Relaxed structures from a DFT study of the coincidence interface of Si-terminated CoSi2(111) with Al-terminated α-Al2O3(0001)

They can include metastable forms and reference structures, such as a clean host or a free molecule. Learned potentials proposed many of the starting structures, and made any amorphous part.

A slab (Al32Co35O48Si70), relaxed in r2SCAN with the first 185 atoms held:
185
Lattice="9.3964 3.255 0 -7.5171 6.51 0 0 0 32.699" pbc="T T F"
Si -2.136 2.861 5.082
Si 1.622 9.367 5.084
Si 1.619 2.861 5.08
Si 5.382 2.86 5.081
Si -4.015 6.115 5.079
Si -0.258 6.115 5.085
Si 3.503 6.114 5.081
Co -0.259 1.772 5.736
Co 3.5 1.776 5.73
Co -2.137 5.031 5.737
Co 1.623 5.03 5.732
Co 5.382 5.03 5.739
Co -0.257 8.285 5.74
Co 3.504 8.284 5.736
Si 1.622 0.69 6.504
Si -4.015 3.944 6.51
Si -0.257 3.943 6.504
Si 3.502 3.945 6.509
Si 7.259 3.945 6.511
Si -2.139 7.202 6.506
Si 1.624 7.2 6.504
Si -0.257 1.774 8.021
Si 3.501 1.776 8.016
Si -2.138 5.032 8.022
Si 1.625 5.027 8.019
Si 5.382 5.029 8.025
Si -0.256 8.288 8.026
Si 3.503 8.284 8.02
Co 1.622 0.689 8.808
Co -4.015 3.945 8.815
Co -0.257 3.944 8.807
Co 3.503 3.942 8.812
Co 7.262 3.947 8.818
Co -2.139 7.204 8.81
Co 1.625 7.198 8.808
Si -2.136 2.862 9.579
Si 1.622 2.86 9.563
Si 5.383 2.862 9.582
Si -4.015 6.116 9.568
Si -0.258 6.116 9.552
Si 3.503 6.111 9.572
Si 1.624 9.368 9.571
Si 1.62 0.684 11.106
Si -4.013 3.949 11.114
Si -0.262 3.944 11.105
Si 3.506 3.942 11.109
Si 7.268 3.946 11.118
Si -2.141 7.21 11.11
Si 1.629 7.199 11.108
Co 1.615 2.848 11.863
Co -2.137 2.866 11.889
Co 5.392 2.865 11.893
Co -4.021 6.122 11.875
Co -0.261 6.123 11.852
Co 3.508 6.115 11.877
Co 1.634 9.361 11.882
Si -0.263 1.766 12.634
Si 3.502 1.784 12.63
Si -2.141 5.042 12.628
Si 1.618 5.024 12.59
Si 5.382 5.033 12.648
Si -0.246 8.285 12.643
Si 3.514 8.279 12.655
Si -0.266 6.125 14.134
Si 1.591 2.832 14.161
Si -2.158 2.889 14.176
Si 5.417 2.866 14.184
Si 3.493 6.092 14.164
Si -4.018 6.152 14.175
Si 1.657 9.336 14.182
Co -0.298 1.736 14.947
Co 3.504 1.824 14.936
Co 1.567 4.999 14.872
Co -2.142 5.103 14.94
Co 5.385 5.039 14.978
Co -0.205 8.252 14.97
Co 3.552 8.255 14.986
Si -0.338 3.896 15.645
Si 1.638 0.694 15.675
Si 7.235 3.91 15.72
Si 3.473 3.985 15.675
Si 1.7 7.138 15.69
Si -2.145 7.3 15.727
Si -3.949 3.95 15.765
Si 1.346 4.908 17.105
Si -2.106 5.298 17.2
Si -0.044 8.071 17.231
Si -0.345 1.642 17.256
Si 3.478 1.957 17.254
Si 5.404 5.071 17.283
Si 3.658 8.195 17.312
Co 1.658 0.677 17.92
Co 3.295 4.251 17.948
Co 7.125 3.638 18.033
Co -0.562 3.849 17.97
Co 1.874 6.88 18.029
Co -3.681 3.957 18.141
Co -2.087 7.564 18.138
Si 1.493 2.869 18.541
Si 1.72 9.209 18.536
Si -3.908 6.229 18.593
Si -0.256 6.082 18.685
Si -2.08 2.441 18.983
Si 5.051 3.236 18.958
Si 3.841 6.176 19.037
Al -3.606 3.751 20.549
Al -2.822 7.874 20.648
O -2.212 2.565 20.734
O 4.855 3.239 20.677
Al 0.986 5.18 20.837
O 4.228 6.017 20.778
Al 0.038 0.124 20.928
O 0.416 1.81 21.349
O 2.216 3.968 21.282
O 3.091 1.214 21.355
O -0.57 4.629 21.421
O -3.316 5.203 21.419
O 7.779 2.967 21.513
O -6.222 5.489 21.45
O 1.405 6.776 21.463
O -1.478 7.145 21.467
Al 3.871 4.43 21.905
Al -0.794 2.971 22.055
Al -4.683 6.132 22.199
Al 0.046 7.758 22.179
Al 1.953 2.342 22.362
Al -1.791 5.61 22.506
Al 2.781 7.319 22.627
Al 6.841 3.829 22.83
O 5.399 4.943 23.077
O 3.615 3.029 23.292
O -2.017 3.812 23.346
O 2.784 5.529 23.345
O 0.601 3.37 23.418
O -4.923 4.574 23.416
O -1.105 1.397 23.476
O -0.196 6.274 23.508
O -3.185 6.621 23.502
O -5.759 7.116 23.484
O 1.494 8.298 23.546
O -1.096 8.732 23.527
Al -3.662 3.402 24.192
Al 1.034 5.031 24.229
Al 0.146 0.179 24.337
Al 4.734 1.781 24.258
Al 3.804 4.479 24.611
Al -0.829 2.88 24.681
Al -4.587 6.124 24.733
Al 0.082 7.727 24.765
O -2.488 2.405 25.527
O 5.027 3.323 25.533
O 2.21 4.053 25.523
O 4.335 6.084 25.481
O 3.338 1.276 25.595
O 0.362 1.669 25.617
O 8.024 2.893 25.644
O -0.417 4.505 25.578
O -3.391 4.902 25.563
O -6.237 5.67 25.625
O 1.323 6.547 25.599
O -1.551 7.295 25.649
Al 1.972 2.312 26.594
Al 6.674 3.953 26.602
Al -1.788 5.572 26.594
Al 2.895 7.208 26.597
Al -3.652 3.397 26.814
Al 0.077 0.152 26.936
Al 4.78 1.758 26.886
Al 1.037 5.044 26.858
O 3.482 2.808 27.646
O 0.813 3.401 27.649
O -2.121 4.013 27.636
O -4.972 4.402 27.626
Al 3.872 4.483 27.585
O 5.504 5.022 27.625
O 2.6 5.641 27.621
O 1.633 0.758 27.697
O -1.218 1.2 27.694
O 6.307 2.406 27.682
Al -0.83 2.877 27.666
Al -4.626 6.09 27.707
O -0.268 6.058 27.673
O -2.99 6.622 27.675
Al 0.065 7.751 27.701
O 1.716 8.264 27.697

A slab (Al32Co36O48Si72), relaxed in r2SCAN with the first 2 atoms held:
188
Lattice="9.3964 3.255 0 -7.5171 6.51 0 0 0 45.7815" pbc="T T F"
O -3.458 4.603 11.715
Si 3.696 8.159 26.973
O 0.41 1.51 7.454
O 5.108 3.138 7.454
O 2.254 3.547 7.454
O -0.663 4.187 7.454
Al 0.98 4.709 7.484
O -3.349 4.765 7.454
O 6.952 5.174 7.454
O 4.035 5.814 7.454
Al 5.678 6.336 7.484
O 1.35 6.393 7.454
O -1.505 6.802 7.454
O -4.421 7.442 7.454
Al -2.779 7.964 7.484
O 3.193 8.43 7.454
O 0.277 9.069 7.454
Al 1.92 9.591 7.484
Al -0.899 2.539 8.209
Al 3.799 4.166 8.209
Al -4.658 5.794 8.208
Al 0.04 7.421 8.209
Al 1.92 1.996 8.527
Al 6.618 3.624 8.528
Al -1.839 5.251 8.527
Al 2.86 6.879 8.528
O -1.159 1.017 9.532
O 3.539 2.644 9.531
O 0.549 3.074 9.531
O -2.087 3.525 9.531
O -4.918 4.272 9.531
O 5.247 4.702 9.532
O 2.611 5.153 9.531
O -0.22 5.899 9.531
O -3.21 6.329 9.532
O -5.846 6.78 9.532
O 1.489 7.957 9.531
O -1.147 8.408 9.532
Al 0.98 4.709 10.452
Al 5.679 6.337 10.452
Al -2.779 7.964 10.452
Al 1.92 9.591 10.452
Al -0.899 2.538 10.795
Al 3.799 4.166 10.795
Al -4.657 5.793 10.795
Al 0.04 7.421 10.795
O 0.301 1.348 11.715
O 4.999 2.975 11.715
O 2.168 3.722 11.715
O -0.468 4.173 11.715
O 6.866 5.35 11.715
O 4.23 5.801 11.715
O 1.241 6.23 11.715
O -1.591 6.977 11.715
O -4.226 7.428 11.715
O 3.108 8.605 11.715
O 0.472 9.056 11.715
Al 1.92 1.996 12.719
Al 6.618 3.623 12.719
Al -1.838 5.251 12.719
Al 2.86 6.879 12.719
Al 0.98 4.709 13.038
Al 5.678 6.336 13.038
Al -2.778 7.963 13.038
Al 1.92 9.591 13.038
Al -0.899 2.539 13.763
O 3.43 2.482 13.793
O 0.744 3.061 13.793
O -2.173 3.7 13.793
O 8.128 4.11 13.793
Al 3.799 4.166 13.763
O 5.442 4.688 13.793
O 2.526 5.328 13.793
O -0.329 5.737 13.793
Al -4.657 5.793 13.764
O -3.015 6.316 13.793
O -5.931 6.955 13.793
Al 0.041 7.421 13.764
O 4.37 7.365 13.793
O 1.684 7.943 13.793
O -1.233 8.583 13.792
Si -1.935 2.736 24.033
Si 1.823 2.736 24.035
Si 5.58 2.736 24.034
Si -3.815 5.991 24.035
Si -0.058 5.99 24.032
Si 3.7 5.992 24.035
Si 1.822 9.246 24.032
Co 3.702 1.65 24.689
Co -0.055 1.651 24.684
Co -1.936 4.906 24.686
Co 1.822 4.906 24.686
Co 5.58 4.907 24.685
Co -0.058 8.16 24.681
Co 3.7 8.162 24.687
Si 3.702 3.821 25.45
Si -3.816 3.822 25.453
Si -0.057 3.82 25.454
Si 7.461 3.821 25.45
Si -5.695 7.075 25.457
Si -1.936 7.075 25.456
Si 1.82 7.077 25.453
Si -0.055 1.649 26.97
Si 3.703 1.648 26.974
Si -1.936 4.905 26.971
Si 1.821 4.905 26.971
Si 5.582 4.908 26.97
Si -0.06 8.16 26.967
Co -3.818 3.824 27.758
Co -0.056 3.82 27.759
Co 3.702 3.821 27.754
Co 7.461 3.821 27.752
Co -5.693 7.074 27.764
Co -1.935 7.072 27.762
Co 1.816 7.074 27.758
Si -1.938 2.736 28.502
Si 1.824 2.736 28.509
Si 5.581 2.736 28.502
Si -3.815 5.991 28.521
Si -0.058 5.987 28.52
Si 3.699 5.992 28.502
Si 1.821 9.244 28.508
Si -3.817 3.827 30.06
Si -0.052 3.821 30.061
Si 3.7 3.823 30.056
Si 7.46 3.817 30.052
Si -5.688 7.076 30.065
Si -1.935 7.069 30.063
Si 1.815 7.076 30.059
Co -1.936 2.737 30.801
Co 1.83 2.738 30.816
Co 5.577 2.731 30.802
Co -3.812 5.993 30.836
Co -0.056 5.984 30.832
Co 3.693 5.996 30.802
Co 1.825 9.245 30.81
Si -0.055 1.652 31.56
Si 3.704 1.652 31.604
Si -1.935 4.9 31.597
Si 1.826 4.906 31.604
Si 5.578 4.906 31.552
Si -0.058 8.161 31.57
Si 3.702 8.161 31.593
Si -1.935 2.733 33.097
Si 1.835 2.739 33.116
Si 5.577 2.735 33.101
Si -3.811 6.003 33.141
Si -0.05 5.974 33.142
Si 3.692 6.001 33.104
Si 1.831 9.237 33.11
Co 5.565 4.913 33.833
Co -0.046 1.657 33.85
Co 3.709 1.674 33.924
Co -1.941 4.882 33.907
Co 1.848 4.895 33.92
Co -0.065 8.158 33.86
Co 3.706 8.161 33.901
Si 7.463 3.814 34.614
Si -3.824 3.82 34.693
Si -0.045 3.83 34.684
Si 3.713 3.824 34.73
Si -5.679 7.077 34.679
Si -1.936 7.069 34.673
Si 1.811 7.078 34.67
Si 5.617 4.881 36.026
Si -0.064 1.636 36.067
Si -0.086 8.188 36.141
Si 3.699 1.687 36.233
Si -1.94 4.87 36.195
Si 1.86 4.889 36.218
Si 3.715 8.167 36.184
Co 7.442 3.853 36.926
Co -0.002 3.813 36.993
Co -1.95 7.035 36.963
Co -5.697 7.082 36.987
Co 1.755 7.124 36.968
Co -3.831 3.716 37.081
Co 3.828 3.882 37.156
Si -3.823 5.965 37.579
Si -0.064 5.987 37.56
Si 5.666 2.598 37.729
Si 1.877 2.741 37.734
Si 3.515 6.114 37.659
Si 1.856 9.2 37.698
Si -1.864 2.851 37.756
Co -0.127 1.581 38.313
Si 5.418 5.015 38.521
Si 7.378 3.913 39.325

A slab (Al32Co36O48Si72, net moment 1.3 μB), relaxed in r2SCAN with the first 2 atoms held:
188
Lattice="9.3964 3.255 0 -7.5171 6.51 0 0 0 45.7815" pbc="T T F"
O -3.458 4.603 11.715
Si 3.696 8.159 26.973
O 0.41 1.51 7.454
O 5.108 3.138 7.453
O 2.253 3.548 7.453
O -0.663 4.187 7.453
Al 0.98 4.709 7.478
O -3.349 4.766 7.453
O 6.952 5.175 7.454
O 4.035 5.815 7.454
Al 5.678 6.337 7.487
O 1.349 6.393 7.453
O -1.505 6.803 7.453
O -4.422 7.442 7.454
Al -2.779 7.964 7.485
O 3.193 8.43 7.453
O 0.277 9.07 7.454
Al 1.92 9.591 7.487
Al -0.899 2.539 8.208
Al 3.799 4.167 8.207
Al -4.658 5.794 8.208
Al 0.04 7.421 8.208
Al 1.919 1.997 8.526
Al 6.618 3.624 8.526
Al -1.839 5.253 8.527
Al 2.86 6.878 8.527
O -1.159 1.017 9.53
O 3.538 2.645 9.53
O 0.549 3.075 9.532
O -2.087 3.526 9.53
O -4.917 4.272 9.531
O 5.247 4.703 9.531
O 2.612 5.154 9.531
O -0.22 5.901 9.531
O -3.21 6.33 9.531
O -5.846 6.78 9.531
O 1.488 7.957 9.53
O -1.149 8.408 9.531
Al 0.98 4.71 10.45
Al 5.679 6.336 10.453
Al -2.78 7.964 10.452
Al 1.919 9.591 10.452
Al -0.898 2.539 10.794
Al 3.799 4.168 10.792
Al -4.658 5.794 10.795
Al 0.039 7.422 10.795
O 0.301 1.349 11.715
O 4.998 2.977 11.715
O 2.169 3.723 11.715
O -0.468 4.174 11.715
O 6.867 5.351 11.714
O 4.23 5.801 11.715
O 1.239 6.231 11.714
O -1.592 6.978 11.714
O -4.227 7.429 11.714
O 3.107 8.605 11.714
O 0.471 9.057 11.714
Al 1.92 1.997 12.719
Al 6.618 3.625 12.719
Al -1.839 5.252 12.719
Al 2.858 6.88 12.719
Al 0.98 4.71 13.037
Al 5.678 6.337 13.038
Al -2.779 7.964 13.038
Al 1.919 9.592 13.038
Al -0.899 2.54 13.76
O 3.429 2.483 13.791
O 0.744 3.062 13.792
O -2.173 3.701 13.792
O 8.128 4.111 13.792
Al 3.799 4.167 13.753
O 5.442 4.689 13.792
O 2.525 5.329 13.791
O -0.329 5.738 13.792
Al -4.658 5.794 13.765
O -3.015 6.316 13.792
O -5.931 6.956 13.792
Al 0.04 7.422 13.766
O 4.369 7.366 13.793
O 1.683 7.944 13.792
O -1.233 8.584 13.792
Si -1.938 2.733 24.034
Si 1.82 2.733 24.035
Si 5.577 2.733 24.034
Si -3.818 5.988 24.035
Si -0.061 5.988 24.032
Si 3.698 5.99 24.035
Si 1.819 9.244 24.032
Co -0.058 1.648 24.685
Co 3.699 1.647 24.689
Co -1.939 4.903 24.687
Co 1.819 4.904 24.686
Co 5.577 4.905 24.685
Co -0.061 8.157 24.681
Co 3.698 8.159 24.687
Si 3.699 3.818 25.449
Si -3.819 3.819 25.454
Si -0.06 3.818 25.454
Si 7.458 3.818 25.45
Si -5.698 7.073 25.457
Si -1.939 7.073 25.457
Si 1.818 7.074 25.453
Si -0.058 1.647 26.97
Si 3.701 1.646 26.974
Si -1.938 4.903 26.972
Si 1.818 4.903 26.971
Si 5.579 4.906 26.97
Si -0.063 8.157 26.967
Co -3.82 3.822 27.758
Co -0.058 3.818 27.759
Co 3.699 3.82 27.753
Co 7.458 3.818 27.752
Co -5.696 7.073 27.764
Co -1.938 7.07 27.763
Co 1.814 7.072 27.757
Si -1.941 2.734 28.501
Si 1.822 2.734 28.509
Si 5.578 2.733 28.502
Si -3.817 5.989 28.522
Si -0.06 5.985 28.521
Si 3.696 5.99 28.502
Si 1.818 9.242 28.507
Si -3.821 3.824 30.06
Si -0.055 3.819 30.061
Si 3.697 3.82 30.055
Si 7.456 3.815 30.052
Si -5.692 7.073 30.065
Si -1.938 7.065 30.063
Si 1.811 7.072 30.059
Co -1.939 2.735 30.8
Co 1.827 2.735 30.815
Co 5.574 2.728 30.801
Co -3.816 5.99 30.837
Co -0.06 5.98 30.833
Co 3.69 5.992 30.803
Co 1.821 9.241 30.809
Si -0.058 1.648 31.558
Si 3.7 1.649 31.605
Si -1.939 4.897 31.6
Si 1.822 4.903 31.605
Si 5.574 4.903 31.551
Si -0.062 8.158 31.57
Si 3.697 8.157 31.594
Si -1.939 2.73 33.096
Si 1.832 2.736 33.116
Si 5.571 2.732 33.101
Si -3.816 5.998 33.142
Si -0.056 5.969 33.143
Si 3.686 5.997 33.105
Si 1.826 9.234 33.109
Co -0.048 1.655 33.845
Co 5.562 4.911 33.832
Co 3.705 1.669 33.925
Co -1.946 4.878 33.911
Co 1.841 4.892 33.921
Co -0.072 8.154 33.859
Co 3.699 8.157 33.902
Si 7.461 3.813 34.61
Si -3.831 3.816 34.694
Si -0.051 3.822 34.684
Si 3.709 3.82 34.727
Si -5.683 7.074 34.68
Si -1.941 7.065 34.674
Si 1.804 7.074 34.67
Si 5.615 4.877 36.024
Si -0.062 1.627 36.064
Si -0.095 8.186 36.14
Si 3.695 1.682 36.232
Si -1.949 4.865 36.199
Si 1.85 4.879 36.217
Si 3.703 8.161 36.186
Co 7.45 3.855 36.915
Co -0.013 3.791 37.002
Co -1.956 7.032 36.966
Co -5.705 7.078 36.994
Co 1.74 7.113 36.967
Co -3.848 3.714 37.083
Co 3.825 3.878 37.149
Si -3.831 5.96 37.577
Si -0.076 5.973 37.556
Si 5.67 2.595 37.746
Si 1.883 2.739 37.719
Si -1.886 2.842 37.748
Si 3.5 6.107 37.661
Si 1.841 9.201 37.666
Co -0.127 1.603 38.361
Si 5.402 5.011 38.51
Si 7.332 3.895 39.326

A slab (Al32Co36O48Si72), relaxed in r2SCAN with the first 2 atoms held:
188
Lattice="9.3964 3.255 0 -7.5171 6.51 0 0 0 44.7403" pbc="T T F"
O -3.458 4.603 15.259
Si 3.696 8.159 30.517
Si -0.12 1.459 6.438
Si 1.727 4.814 6.47
Si 3.788 8.073 6.705
Si 5.614 4.812 6.891
Co 1.841 6.981 6.949
Si -0.141 7.897 6.875
Si 3.692 1.486 6.977
Co -0.084 3.64 6.99
Si -1.896 4.899 6.992
Co 3.66 3.733 7.493
Co -5.694 6.918 7.528
Co 7.418 3.675 7.608
Si 3.619 5.931 7.625
Si 1.728 2.642 7.676
Co -3.786 3.681 7.686
Si 1.813 9.09 7.71
Co -2.017 6.997 7.817
Si 5.569 2.638 7.935
Si -1.841 2.676 7.919
Si -3.866 5.829 8.111
Si 0.116 5.772 8.131
Co -0.077 1.511 8.778
Si 3.691 4.037 9.569
Si 7.613 3.819 9.773
Al -6.068 6.744 10.036
Al -3.607 3.193 10.05
Al -2.799 7.632 10.149
Al 0.828 5.065 10.321
O 4.338 5.39 10.528
O 4.556 2.953 10.598
O 2.331 4.015 10.615
O 7.066 5.097 10.889
O -4.468 7.226 10.913
O 0.651 1.641 11.041
O 7.436 2.705 11.02
O 3.333 8.46 11.008
O -0.551 4.249 11.108
O -3.268 4.603 11.086
O 1.325 6.581 11.125
O -1.585 6.816 11.145
Al -0.741 2.606 11.79
Al -0.071 7.511 11.814
Al 3.77 4.199 11.936
Al -4.515 5.615 11.873
Al -1.781 5.222 12.119
Al 2.692 7.165 12.185
Al 1.89 1.873 12.398
Al 6.737 3.679 12.465
O 3.458 2.671 13.04
O 5.258 4.641 13.036
O -1.118 1.092 13.148
O -2.014 3.501 13.118
O 2.689 5.2 13.075
O 4.4 7.512 13.116
O 0.607 3.056 13.165
O -0.246 5.987 13.178
O -3.264 6.276 13.152
O -5.824 6.784 13.229
O 1.414 8.072 13.156
O -1.15 8.496 13.172
Al 0.985 4.772 13.927
Al 5.69 6.379 13.927
Al -2.798 7.949 13.947
Al 1.923 9.638 14.028
Al -0.898 2.596 14.414
Al -4.675 5.823 14.442
Al 0.027 7.446 14.425
Al 3.771 4.215 14.481
O 0.298 1.381 15.33
O 4.971 3.001 15.259
O 2.15 3.763 15.278
O -0.466 4.226 15.287
O 6.839 5.353 15.264
O 4.246 5.836 15.262
O 1.271 6.265 15.281
O -1.631 7.01 15.285
O -4.238 7.487 15.289
O 3.082 8.622 15.327
O 0.452 9.111 15.323
Al 1.906 2.029 16.319
Al 6.609 3.657 16.31
Al -1.849 5.283 16.277
Al 2.845 6.919 16.305
Al 0.972 4.75 16.564
Al 5.669 6.362 16.553
Al -2.8 7.994 16.568
Al 1.903 9.626 16.629
O -2.183 3.725 17.344
O 3.424 2.519 17.378
Al -0.9 2.578 17.414
O 0.739 3.11 17.376
O 8.115 4.153 17.4
O 5.424 4.723 17.365
O 2.52 5.357 17.367
O -0.335 5.781 17.353
O -3.038 6.342 17.356
O -5.939 6.982 17.4
O 4.369 7.387 17.365
Al 0.018 7.463 17.435
O 1.661 7.978 17.401
O -1.263 8.615 17.37
Al 3.789 4.199 17.473
Al -4.672 5.815 17.453
Si -1.942 2.734 27.58
Si 1.817 2.734 27.58
Si 5.575 2.734 27.58
Si -3.821 5.989 27.58
Si -0.063 5.989 27.58
Si 3.696 5.989 27.58
Si 1.817 9.244 27.58
Co -0.063 1.649 28.231
Co 3.696 1.649 28.23
Co -1.942 4.904 28.23
Co 1.817 4.904 28.23
Co 5.575 4.904 28.23
Co -0.063 8.159 28.23
Co 3.696 8.159 28.232
Si -3.821 3.819 28.982
Si -0.063 3.819 28.982
Si 3.696 3.819 28.982
Si 7.455 3.819 28.982
Si -5.7 7.074 28.982
Si -1.942 7.074 28.982
Si 1.817 7.074 28.982
Si -0.063 1.649 30.514
Si 3.696 1.649 30.514
Si -1.942 4.904 30.514
Si 1.817 4.904 30.514
Si 5.575 4.904 30.514
Si -0.063 8.159 30.514
Co -3.821 3.819 31.29
Co -0.063 3.819 31.29
Co 3.696 3.819 31.289
Co 7.455 3.819 31.289
Co -5.7 7.074 31.29
Co -1.942 7.074 31.29
Co 1.816 7.074 31.29
Si -1.942 2.734 32.022
Si 1.817 2.734 32.022
Si 5.575 2.734 32.022
Si -3.821 5.989 32.023
Si -0.063 5.989 32.022
Si 3.696 5.989 32.022
Si 1.817 9.244 32.022
Si -3.821 3.819 33.594
Si -0.063 3.819 33.594
Si 3.696 3.819 33.594
Si 7.455 3.819 33.594
Si -5.7 7.074 33.594
Si -1.942 7.074 33.594
Si 1.817 7.074 33.594
Co -1.942 2.734 34.327
Co 1.817 2.734 34.327
Co 5.575 2.734 34.327
Co -3.821 5.989 34.327
Co -0.063 5.989 34.327
Co 3.696 5.989 34.327
Co 1.817 9.244 34.327
Si -0.063 1.649 35.101
Si 3.696 1.649 35.101
Si -1.942 4.904 35.101
Si 1.817 4.904 35.102
Si 5.575 4.904 35.101
Si -0.063 8.159 35.101
Si 3.696 8.159 35.102
Si -1.942 2.734 36.635
Si 1.817 2.734 36.635
Si 5.575 2.734 36.635
Si -3.821 5.989 36.635
Si -0.063 5.989 36.635
Si 3.696 5.989 36.635
Si 1.817 9.244 36.635
Co -0.063 1.649 37.384
Co 3.696 1.649 37.384
Co -1.942 4.904 37.384
Co 1.817 4.904 37.384
Co 5.575 4.904 37.384
Co -0.063 8.159 37.384
Co 3.696 8.159 37.384
Si -3.821 3.819 38.037
Si -0.063 3.819 38.037
Si 3.696 3.819 38.037
Si 7.455 3.819 38.037
Si -5.7 7.074 38.037
Si -1.942 7.074 38.037
Si 1.817 7.074 38.037

A slab (Al32Co35O48Si70), relaxed in r2SCAN with the first 2 atoms held:
185
Lattice="9.3964 3.255 0 -7.5171 6.51 0 0 0 44.2195" pbc="T T F"
O -3.458 4.603 11.715
Si 3.696 8.159 26.973
O 0.415 1.51 7.445
O 5.113 3.138 7.445
O 2.258 3.547 7.445
O -0.658 4.187 7.446
O -3.344 4.766 7.447
O 6.957 5.175 7.446
O 4.04 5.815 7.446
O 1.354 6.393 7.445
O -1.5 6.802 7.446
O -4.416 7.442 7.446
O 3.199 8.43 7.446
O 0.282 9.069 7.445
Al 0.985 4.709 7.475
Al 5.683 6.337 7.478
Al -2.773 7.964 7.473
Al 1.925 9.591 7.472
Al -0.894 2.539 8.2
Al 3.804 4.167 8.2
Al -4.652 5.794 8.201
Al 0.046 7.421 8.2
Al 1.925 1.996 8.519
Al 6.623 3.624 8.519
Al -1.834 5.251 8.52
Al 2.864 6.879 8.519
O -1.155 1.017 9.524
O 3.543 2.645 9.523
O 0.554 3.074 9.523
O -2.083 3.526 9.525
O -4.913 4.272 9.524
O 5.252 4.702 9.523
O 2.616 5.153 9.523
O -0.215 5.9 9.523
O -3.205 6.328 9.525
O -5.84 6.78 9.523
O 1.494 7.957 9.523
O -1.142 8.408 9.523
Al 0.985 4.709 10.444
Al 5.683 6.335 10.446
Al -2.774 7.964 10.443
Al 1.925 9.591 10.442
Al -0.894 2.539 10.786
Al 3.803 4.166 10.786
Al -4.653 5.794 10.788
Al 0.045 7.421 10.786
O 0.306 1.348 11.707
O 5.004 2.976 11.707
O 2.173 3.722 11.706
O -0.463 4.173 11.707
O 6.871 5.35 11.707
O 4.235 5.8 11.708
O 1.245 6.23 11.707
O -1.586 6.977 11.707
O -4.221 7.429 11.706
O 3.112 8.604 11.706
O 0.476 9.056 11.706
Al 1.925 1.996 12.71
Al 6.624 3.624 12.711
Al -1.834 5.251 12.713
Al 2.864 6.879 12.711
Al 0.985 4.708 13.03
Al 5.683 6.337 13.032
Al -2.773 7.964 13.03
Al 1.925 9.591 13.029
Al -0.894 2.538 13.753
O 3.435 2.483 13.784
O 0.749 3.06 13.784
O -2.167 3.7 13.786
O 8.134 4.109 13.784
Al 3.804 4.166 13.753
O 5.447 4.688 13.785
O 2.53 5.328 13.784
O -0.324 5.737 13.785
Al -4.652 5.792 13.756
O -3.01 6.317 13.786
O -5.925 6.954 13.784
Al 0.045 7.421 13.753
O 4.373 7.364 13.788
O 1.688 7.943 13.784
O -1.228 8.583 13.784
Si -1.942 2.734 24.034
Si 1.816 2.734 24.034
Si 5.575 2.734 24.034
Si -3.821 5.989 24.034
Si -0.063 5.989 24.034
Si 3.696 5.989 24.034
Si 1.816 9.244 24.034
Co -0.063 1.649 24.688
Co 3.696 1.649 24.688
Co -1.942 4.904 24.688
Co 1.816 4.904 24.688
Co 5.575 4.904 24.688
Co -0.063 8.159 24.688
Co 3.696 8.159 24.688
Si -3.822 3.819 25.461
Si -0.063 3.819 25.461
Si 3.696 3.819 25.461
Si 7.454 3.819 25.461
Si -5.701 7.074 25.461
Si -1.942 7.074 25.461
Si 1.816 7.074 25.461
Si -0.063 1.649 26.973
Si 3.696 1.649 26.973
Si -1.942 4.904 26.973
Si 1.816 4.904 26.973
Si 5.575 4.904 26.973
Si -0.063 8.159 26.973
Co -3.822 3.819 27.766
Co -0.063 3.819 27.766
Co 3.696 3.819 27.766
Co 7.454 3.819 27.766
Co -5.701 7.074 27.766
Co -1.942 7.074 27.766
Co 1.816 7.074 27.765
Si -1.942 2.734 28.519
Si 1.816 2.734 28.519
Si 5.575 2.734 28.519
Si -3.822 5.989 28.519
Si -0.063 5.989 28.519
Si 3.696 5.989 28.519
Si 1.816 9.244 28.519
Si -3.822 3.819 30.065
Si -0.063 3.819 30.065
Si 3.696 3.819 30.065
Si 7.454 3.819 30.065
Si -5.701 7.074 30.065
Si -1.942 7.074 30.065
Si 1.816 7.074 30.065
Co -1.942 2.734 30.825
Co 1.816 2.734 30.825
Co 5.575 2.734 30.825
Co -3.822 5.989 30.825
Co -0.063 5.989 30.825
Co 3.696 5.989 30.825
Co 1.816 9.244 30.825
Si -0.063 1.649 31.585
Si 3.696 1.649 31.585
Si -1.942 4.904 31.585
Si 1.816 4.904 31.585
Si 5.575 4.904 31.585
Si -0.063 8.159 31.585
Si 3.696 8.159 31.585
Si -1.942 2.734 33.13
Si 1.816 2.734 33.13
Si 5.575 2.734 33.131
Si -3.822 5.989 33.13
Si -0.063 5.989 33.13
Si 3.695 5.989 33.13
Si 1.816 9.244 33.13
Co -0.063 1.649 33.884
Co 3.695 1.649 33.884
Co -1.942 4.904 33.884
Co 1.816 4.904 33.884
Co 5.575 4.904 33.884
Co -0.063 8.159 33.884
Co 3.695 8.159 33.884
Si -3.822 3.819 34.677
Si -0.063 3.819 34.677
Si 3.695 3.819 34.677
Si 7.454 3.819 34.677
Si -5.701 7.074 34.677
Si -1.942 7.074 34.677
Si 1.816 7.074 34.677
Si -0.063 1.649 36.189
Si 3.695 1.649 36.189
Si -1.942 4.904 36.189
Si 1.816 4.904 36.189
Si 5.575 4.904 36.189
Si -0.063 8.159 36.189
Si 3.695 8.159 36.189
Co -3.822 3.819 36.962
Co -0.063 3.819 36.962
Co 3.695 3.819 36.962
Co 7.454 3.819 36.962
Co -5.701 7.074 36.962
Co -1.942 7.074 36.962
Co 1.816 7.074 36.962
Si -1.942 2.734 37.615
Si 1.816 2.734 37.615
Si 5.575 2.734 37.615
Si -3.822 5.989 37.615
Si -0.063 5.989 37.615
Si 3.695 5.989 37.615
Si 1.816 9.244 37.615
